Relaxed structures from a DFT study of the 180° domain wall on (21-30) in wurtzite MgS

They can include metastable forms and reference structures, such as a clean host or a free molecule. Learned potentials proposed many of the starting structures, and made any amorphous part.

The unit cell (MgS), relaxed in r2SCAN+rVV10:
{"group": "P6_3mc", "cell": {"a": 4.139, "c": 6.217}, "sites": [["Mg", "2b", "1/3", "2/3", 0.052], ["S", "2b", "1/3", "2/3", 0.448]]}

The unit cell (MgS), relaxed in LDA:
{"group": "P6_3mc", "cell": {"a": 4.105, "c": 6.104}, "sites": [["Mg", "2b", "1/3", "2/3", 0.0501], ["S", "2b", "1/3", "2/3", 0.4499]]}

The unit cell (MgS), relaxed in HSE06:
{"group": "P6_3mc", "cell": {"a": 4.152, "c": 6.23}, "sites": [["Mg", "2b", "1/3", "2/3", 0.052], ["S", "2b", "1/3", "2/3", 0.448]]}

The unit cell (MgS), relaxed in r2SCAN:
{"group": "P6_3mc", "cell": {"a": 4.149, "c": 6.247}, "sites": [["Mg", "2b", "1/3", "2/3", 0.0525], ["S", "2b", "1/3", "2/3", 0.4475]]}

The unit cell (MgS), relaxed in PBEsol:
{"group": "P6_3mc", "cell": {"a": 4.147, "c": 6.165}, "sites": [["Mg", "2b", "1/3", "2/3", 0.0501], ["S", "2b", "1/3", "2/3", 0.4499]]}
